Relaxed structures from a DFT study of the Si vacancy at the Si core of the Lomer edge dislocation in SiC (F-43m)

They can include metastable forms and reference structures, such as a clean host or a free molecule. Learned potentials proposed many of the starting structures, and made any amorphous part.

The defect in the dipole's cell (C280Si279, charge -2, net moment 2 μB), relaxed in r2SCAN:
559
Lattice="15.3561 -15.482 -1.5404 15.3562 15.482 1.5401 0 0 12.3218" pbc="T T T"
Si 15.306 -13.826 -0.003
C 13.908 -12.654 0
C 16.955 -12.731 0
Si 18.83 -9.457 -0.005
Si 15.746 -9.4 -0.002
Si 12.736 -9.317 0
Si 9.728 -9.203 0
C 20.438 -8.371 -0.004
C 14.275 -8.263 0
C 17.313 -8.309 0
C 8.188 -8.19 0
C 11.269 -8.204 0
Si 6.647 -5.149 -0.001
Si 9.722 -5.148 -0.001
Si 12.729 -5.06 -0.001
Si 15.729 -4.988 -0.001
Si 18.821 -4.957 -0.001
Si 21.966 -4.892 -0.001
Si 25.121 -4.889 0
C 8.185 -4.168 -0.003
C 5.173 -4.056 -0.001
C 11.192 -4.046 -0.002
C 14.163 -3.902 0
C 17.216 -3.863 0
C 20.339 -3.797 0
C 26.744 -3.795 0.001
C 23.542 -3.699 0
Si 6.996 -0.99 -0.03
Si 9.314 -0.988 -0.01
Si 4.131 -0.691 0.009
Si 12.191 -0.657 0
Si 1.104 -0.588 0.001
Si 15.251 -0.579 0
Si 18.356 -0.517 0
Si 28.722 -0.519 0
Si 21.549 -0.368 0
Si 25.533 -0.367 0
C 5.73 0.265 0.129
C 15.058 -14.91 1.541
Si 14.072 -11.565 1.54
Si 17.121 -11.639 1.538
C 18.755 -10.566 1.541
C 15.66 -10.491 1.54
C 12.675 -10.373 1.541
Si 8.188 -7.174 1.54
Si 11.27 -7.179 1.54
Si 14.284 -7.192 1.54
Si 17.324 -7.199 1.539
Si 20.439 -7.223 1.537
C 6.642 -6.17 1.54
C 9.734 -6.169 1.539
C 12.775 -6.112 1.539
C 15.787 -6.082 1.54
C 18.869 -6.084 1.539
C 21.989 -6.045 1.54
Si 8.182 -3.155 1.533
Si 5.242 -3.006 1.538
Si 11.114 -2.995 1.535
Si 14.036 -2.815 1.54
Si 17.095 -2.761 1.54
Si 20.255 -2.673 1.54
Si 26.828 -2.671 1.541
Si 23.542 -2.545 1.54
C 6.765 -2.042 1.533
C 9.594 -2.025 1.528
C 12.448 -1.751 1.539
C 15.468 -1.67 1.54
C 18.561 -1.614 1.54
C 28.517 -1.616 1.541
C 21.77 -1.484 1.54
C 25.311 -1.484 1.541
Si 6.176 1.411 1.498
Si 10.143 1.442 1.53
Si 3.032 1.582 1.53
Si 13.332 1.601 1.537
Si 16.421 1.662 1.539
Si 19.441 1.758 1.54
Si 27.645 1.756 1.539
Si 22.255 2.084 1.54
Si 24.832 2.084 1.54
C 8.233 2.4 1.526
C 4.753 2.651 1.546
C 11.614 2.659 1.539
C 14.774 2.758 1.54
C 17.821 2.83 1.54
C 20.703 3.048 1.54
C 26.383 3.048 1.54
C 23.543 3.322 1.54
Si 6.634 5.905 1.522
Si 9.778 5.951 1.54
Si 12.915 6.044 1.541
Si 15.991 6.088 1.541
Si 18.998 6.167 1.541
Si 22.005 6.279 1.541
C 8.194 7.099 1.539
C 11.318 7.143 1.549
C 14.427 7.181 1.542
C 17.46 7.22 1.541
C 20.464 7.279 1.541
Si 18.993 10.416 1.541
Si 12.911 10.532 1.542
Si 15.996 10.492 1.541
C 14.509 11.619 1.541
C 17.553 11.568 1.542
C 3.89 -1.786 1.552
Si 15.311 -13.824 3.081
C 13.912 -12.654 3.081
C 16.962 -12.73 3.081
Si 18.826 -9.452 3.08
Si 15.745 -9.399 3.081
Si 12.736 -9.317 3.081
Si 9.729 -9.203 3.081
C 20.434 -8.366 3.081
C 14.274 -8.262 3.08
C 17.311 -8.307 3.08
C 8.189 -8.19 3.08
C 11.269 -8.203 3.08
Si 6.65 -5.149 3.079
Si 9.723 -5.149 3.079
Si 12.73 -5.062 3.079
Si 15.73 -4.989 3.08
Si 18.822 -4.958 3.081
Si 21.966 -4.892 3.081
Si 25.12 -4.888 3.081
C 8.188 -4.165 3.078
C 5.176 -4.056 3.081
C 11.194 -4.046 3.077
C 14.165 -3.903 3.08
C 17.217 -3.864 3.081
C 20.34 -3.797 3.081
C 26.744 -3.794 3.081
C 23.541 -3.699 3.081
Si 7.027 -1.031 3.073
Si 9.331 -1.024 3.077
Si 4.168 -0.686 3.075
Si 12.194 -0.669 3.079
Si 1.12 -0.588 3.079
Si 15.249 -0.581 3.08
Si 18.355 -0.517 3.08
Si 28.729 -0.519 3.08
Si 21.549 -0.368 3.081
Si 25.535 -0.368 3.08
C 5.883 0.378 3.086
C 10.486 0.382 3.08
C 2.787 0.507 3.08
C 13.583 0.517 3.08
C 16.668 0.576 3.081
C 19.763 0.671 3.081
C 27.322 0.671 3.081
C 22.724 1.067 3.081
C 24.361 1.067 3.081
Si 8.2 3.558 3.065
Si 4.903 3.749 3.076
Si 11.474 3.761 3.078
Si 14.613 3.851 3.08
Si 17.661 3.919 3.08
Si 20.611 4.101 3.081
Si 26.478 4.101 3.08
Si 23.544 4.288 3.081
C 6.6 4.765 3.077
C 9.791 4.785 3.081
C 12.981 4.924 3.081
C 16.073 4.994 3.081
C 19.058 5.11 3.081
C 22.015 5.271 3.081
C 25.073 5.271 3.081
Si 8.189 8.258 3.078
Si 11.304 8.279 3.083
Si 14.409 8.29 3.082
Si 17.446 8.29 3.081
Si 20.461 8.303 3.081
C 9.743 9.441 3.081
C 12.868 9.41 3.084
C 15.943 9.398 3.082
C 18.954 9.366 3.081
Si 17.674 12.649 3.087
Si 14.629 12.721 3.082
C 16.247 13.802 3.083
C 15.058 -14.911 4.621
Si 14.072 -11.565 4.622
Si 17.121 -11.639 4.623
C 18.755 -10.566 4.62
C 15.66 -10.491 4.621
C 12.675 -10.373 4.621
Si 8.188 -7.174 4.621
Si 11.27 -7.179 4.621
Si 14.284 -7.192 4.621
Si 17.324 -7.199 4.622
Si 20.439 -7.223 4.624
C 6.643 -6.169 4.621
C 9.734 -6.168 4.621
C 12.775 -6.111 4.621
C 15.787 -6.082 4.621
C 18.869 -6.084 4.622
C 21.989 -6.046 4.621
Si 8.185 -3.161 4.621
Si 5.249 -3.01 4.621
Si 11.12 -3.003 4.621
Si 14.038 -2.817 4.621
Si 17.096 -2.761 4.621
Si 20.256 -2.673 4.621
Si 26.83 -2.671 4.621
Si 23.543 -2.545 4.621
C 6.767 -2.041 4.621
C 9.6 -2.036 4.621
C 3.919 -1.764 4.621
C 12.448 -1.753 4.621
C 15.467 -1.67 4.621
C 18.56 -1.614 4.621
C 28.523 -1.615 4.621
C 21.77 -1.484 4.621
C 25.313 -1.483 4.621
Si 6.226 1.428 4.621
Si 10.142 1.437 4.621
Si 3.045 1.59 4.621
Si 13.329 1.6 4.621
Si 16.419 1.663 4.621
Si 19.439 1.758 4.621
Si 27.647 1.757 4.621
Si 22.255 2.084 4.621
Si 24.833 2.084 4.621
C 8.201 2.406 4.621
C 4.772 2.652 4.621
C 11.605 2.657 4.621
C 14.769 2.758 4.621
C 17.819 2.83 4.621
C 20.703 3.048 4.621
C 26.385 3.048 4.621
C 23.544 3.321 4.621
Si 6.627 5.923 4.621
Si 9.76 5.935 4.621
Si 12.907 6.039 4.621
Si 15.987 6.087 4.621
Si 18.997 6.166 4.621
Si 22.004 6.279 4.621
C 8.19 7.1 4.621
C 11.305 7.13 4.621
C 14.421 7.177 4.621
C 17.458 7.219 4.621
C 20.464 7.278 4.621
Si 18.996 10.415 4.621
Si 12.913 10.534 4.621
Si 15.996 10.49 4.623
C 14.512 11.62 4.622
C 17.555 11.565 4.626
Si 15.306 -13.826 6.164
C 13.908 -12.654 6.161
C 16.955 -12.731 6.162
Si 18.83 -9.457 6.166
Si 15.746 -9.4 6.163
Si 12.736 -9.316 6.161
Si 9.729 -9.203 6.161
C 20.438 -8.372 6.165
C 14.274 -8.263 6.161
C 17.313 -8.309 6.161
C 8.189 -8.19 6.161
C 11.269 -8.203 6.161
Si 6.65 -5.15 6.162
Si 9.723 -5.149 6.162
Si 12.73 -5.062 6.163
Si 15.73 -4.989 6.162
Si 18.821 -4.958 6.162
Si 21.966 -4.892 6.162
Si 25.121 -4.889 6.161
C 8.188 -4.165 6.164
C 5.176 -4.056 6.161
C 11.194 -4.046 6.164
C 14.165 -3.903 6.161
C 17.217 -3.863 6.161
C 20.34 -3.797 6.161
C 26.745 -3.795 6.16
C 23.542 -3.699 6.161
Si 7.027 -1.031 6.169
Si 9.331 -1.024 6.165
Si 4.168 -0.686 6.167
Si 12.194 -0.669 6.162
Si 1.12 -0.588 6.163
Si 15.249 -0.581 6.162
Si 18.355 -0.517 6.161
Si 28.729 -0.519 6.161
Si 21.55 -0.368 6.161
Si 25.535 -0.368 6.161
C 5.883 0.378 6.156
C 10.486 0.382 6.162
C 2.787 0.507 6.162
C 13.582 0.517 6.161
C 16.668 0.576 6.161
C 19.763 0.671 6.161
C 27.322 0.671 6.161
C 22.724 1.066 6.161
C 24.361 1.067 6.161
Si 8.2 3.558 6.177
Si 4.903 3.749 6.165
Si 11.474 3.761 6.164
Si 14.613 3.851 6.162
Si 17.661 3.919 6.161
Si 20.611 4.102 6.161
Si 26.478 4.101 6.161
Si 23.545 4.288 6.161
C 6.6 4.765 6.165
C 9.791 4.785 6.161
C 12.981 4.923 6.161
C 16.073 4.994 6.161
C 19.058 5.11 6.161
C 22.016 5.271 6.161
C 25.073 5.271 6.161
Si 8.189 8.257 6.164
Si 11.304 8.279 6.159
Si 14.408 8.288 6.16
Si 17.447 8.289 6.161
Si 20.462 8.303 6.161
C 9.743 9.441 6.161
C 12.868 9.41 6.158
C 15.941 9.395 6.16
C 18.955 9.365 6.161
Si 14.634 12.722 6.161
Si 17.686 12.656 6.161
C 16.26 13.808 6.161
C 15.039 -14.916 7.701
Si 14.069 -11.566 7.703
Si 17.119 -11.646 7.709
C 18.758 -10.572 7.7
C 15.659 -10.493 7.701
C 12.674 -10.373 7.701
Si 8.188 -7.174 7.702
Si 11.27 -7.179 7.702
Si 14.284 -7.193 7.702
Si 17.325 -7.2 7.702
Si 20.439 -7.224 7.704
C 6.642 -6.17 7.702
C 9.734 -6.169 7.702
C 12.775 -6.112 7.702
C 15.787 -6.083 7.702
C 18.869 -6.083 7.702
C 21.99 -6.046 7.702
Si 8.182 -3.155 7.709
Si 5.242 -3.006 7.704
Si 11.114 -2.995 7.707
Si 14.036 -2.815 7.702
Si 17.095 -2.76 7.701
Si 20.256 -2.673 7.701
Si 26.828 -2.671 7.701
Si 23.543 -2.545 7.701
C 6.765 -2.042 7.709
C 9.594 -2.025 7.713
C 3.89 -1.786 7.69
C 12.448 -1.751 7.702
C 15.468 -1.67 7.701
C 18.561 -1.614 7.701
C 28.517 -1.616 7.7
C 21.77 -1.484 7.701
C 25.311 -1.484 7.701
Si 6.176 1.411 7.744
Si 10.143 1.442 7.712
Si 3.032 1.582 7.711
Si 13.332 1.601 7.705
Si 16.421 1.662 7.702
Si 19.441 1.758 7.701
Si 27.645 1.756 7.702
Si 22.255 2.084 7.701
Si 24.832 2.084 7.701
C 8.233 2.4 7.715
C 4.753 2.651 7.696
C 11.613 2.659 7.703
C 14.774 2.758 7.702
C 17.821 2.83 7.701
C 20.703 3.048 7.701
C 26.383 3.048 7.701
C 23.543 3.321 7.701
Si 6.634 5.904 7.72
Si 9.778 5.95 7.702
Si 12.914 6.043 7.701
Si 15.991 6.088 7.701
Si 18.999 6.167 7.701
Si 22.005 6.28 7.701
C 8.194 7.099 7.703
C 11.318 7.143 7.693
C 14.427 7.18 7.7
C 17.461 7.22 7.701
C 20.465 7.279 7.701
Si 18.996 10.415 7.7
Si 12.912 10.532 7.7
Si 15.996 10.489 7.698
C 14.511 11.619 7.7
C 17.555 11.565 7.696
C 5.73 0.265 9.113
Si 15.293 -13.826 9.241
C 13.896 -12.655 9.241
C 16.922 -12.746 9.241
Si 18.832 -9.463 9.241
Si 15.747 -9.401 9.241
Si 12.736 -9.317 9.241
Si 9.729 -9.203 9.242
C 20.438 -8.371 9.241
C 14.274 -8.263 9.242
C 17.314 -8.311 9.241
C 8.189 -8.19 9.242
C 11.269 -8.204 9.242
Si 6.647 -5.149 9.243
Si 9.722 -5.148 9.243
Si 12.729 -5.061 9.243
Si 15.729 -4.988 9.242
Si 18.821 -4.957 9.241
Si 21.966 -4.892 9.241
Si 25.122 -4.889 9.241
C 8.185 -4.168 9.245
C 5.173 -4.056 9.243
C 11.192 -4.046 9.244
C 14.163 -3.902 9.242
C 17.216 -3.863 9.241
C 20.34 -3.797 9.241
C 26.744 -3.795 9.241
C 23.542 -3.699 9.241
Si 4.131 -0.691 9.232
Si 12.191 -0.657 9.242
Si 1.104 -0.589 9.241
Si 15.25 -0.579 9.242
Si 18.356 -0.517 9.241
Si 28.722 -0.519 9.241
Si 21.549 -0.368 9.241
Si 25.533 -0.368 9.241
C 10.507 0.39 9.246
C 2.738 0.49 9.239
C 13.594 0.516 9.242
C 16.674 0.575 9.242
C 19.765 0.671 9.241
C 27.313 0.67 9.241
C 22.723 1.067 9.241
C 24.359 1.067 9.241
Si 11.499 3.767 9.249
Si 14.625 3.853 9.243
Si 17.667 3.919 9.242
Si 20.613 4.102 9.242
Si 26.477 4.101 9.242
Si 23.545 4.288 9.241
C 9.833 4.823 9.222
C 13 4.931 9.239
C 16.082 4.996 9.241
C 19.062 5.111 9.241
C 22.017 5.272 9.241
C 25.073 5.272 9.241
Si 8.192 8.256 9.244
Si 11.306 8.277 9.24
Si 14.411 8.29 9.241
Si 17.447 8.29 9.241
Si 20.462 8.303 9.242
C 9.745 9.441 9.241
C 12.869 9.409 9.24
C 15.944 9.398 9.24
C 18.955 9.366 9.241
Si 17.674 12.649 9.235
Si 14.629 12.72 9.24
C 16.247 13.802 9.239
Si 6.996 -0.99 9.272
Si 9.314 -0.988 9.252
Si 8.29 3.53 9.29
Si 4.911 3.699 9.264
C 6.62 4.734 9.259
C 15.039 -14.915 10.782
Si 14.069 -11.566 10.78
Si 17.119 -11.646 10.773
C 18.758 -10.572 10.783
C 15.659 -10.493 10.782
C 12.674 -10.373 10.782
Si 8.187 -7.174 10.782
Si 11.27 -7.18 10.782
Si 14.284 -7.193 10.781
Si 17.325 -7.2 10.781
Si 20.439 -7.224 10.779
C 6.641 -6.171 10.782
C 9.734 -6.17 10.782
C 12.775 -6.112 10.782
C 15.787 -6.083 10.782
C 18.869 -6.083 10.781
C 21.99 -6.046 10.781
Si 8.178 -3.152 10.782
Si 5.235 -3.004 10.782
Si 11.111 -2.991 10.782
Si 14.034 -2.812 10.782
Si 17.094 -2.76 10.782
Si 20.255 -2.673 10.781
Si 26.827 -2.671 10.782
Si 23.542 -2.544 10.781
C 6.757 -2.044 10.782
C 9.588 -2.023 10.782
C 3.891 -1.775 10.782
C 12.445 -1.748 10.782
C 15.468 -1.67 10.782
C 18.561 -1.614 10.782
C 28.515 -1.617 10.782
C 21.77 -1.484 10.782
C 25.31 -1.484 10.782
Si 10.187 1.514 10.782
Si 3.019 1.573 10.782
Si 13.359 1.613 10.782
Si 16.432 1.665 10.782
Si 19.445 1.758 10.782
Si 27.639 1.757 10.782
Si 22.256 2.085 10.782
Si 24.83 2.084 10.782
C 8.618 2.518 10.782
C 4.56 2.676 10.782
C 11.702 2.656 10.782
C 14.804 2.758 10.782
C 17.832 2.83 10.782
C 20.706 3.049 10.782
C 26.379 3.049 10.782
C 23.543 3.322 10.782
Si 6.635 5.901 10.782
Si 9.782 5.943 10.782
Si 12.919 6.043 10.782
Si 15.993 6.088 10.782
Si 18.999 6.167 10.782
Si 22.005 6.28 10.782
C 8.197 7.098 10.782
C 11.32 7.14 10.782
C 14.43 7.182 10.782
C 17.462 7.221 10.782
C 20.465 7.279 10.782
Si 18.993 10.416 10.782
Si 12.912 10.532 10.781
Si 15.996 10.491 10.781
C 14.509 11.619 10.781
C 17.554 11.568 10.78
C 10.507 0.39 12.317
C 2.738 0.491 12.324
C 13.594 0.516 12.321
C 16.674 0.574 12.322
C 19.765 0.671 12.322
C 27.313 0.67 12.322
C 22.723 1.067 12.322
C 24.359 1.067 12.322
Si 8.29 3.53 12.273
Si 4.912 3.699 12.299
Si 11.499 3.768 12.315
Si 14.625 3.853 12.32
Si 17.667 3.92 12.321
Si 20.613 4.102 12.322
Si 26.477 4.101 12.322
Si 23.545 4.288 12.322
C 6.62 4.734 12.305
C 9.833 4.824 12.342
C 13.001 4.931 12.325
C 16.082 4.997 12.323
C 19.061 5.111 12.322
C 22.016 5.272 12.322
C 25.073 5.272 12.322
Si 8.192 8.256 12.32
Si 11.306 8.278 12.324
Si 14.411 8.29 12.323
Si 17.447 8.29 12.322
Si 20.461 8.303 12.322
C 9.745 9.441 12.322
C 12.869 9.41 12.323
C 15.943 9.399 12.323
C 18.954 9.366 12.322
Si 14.627 12.721 12.322
Si 17.675 12.655 12.322
C 16.243 13.801 12.322
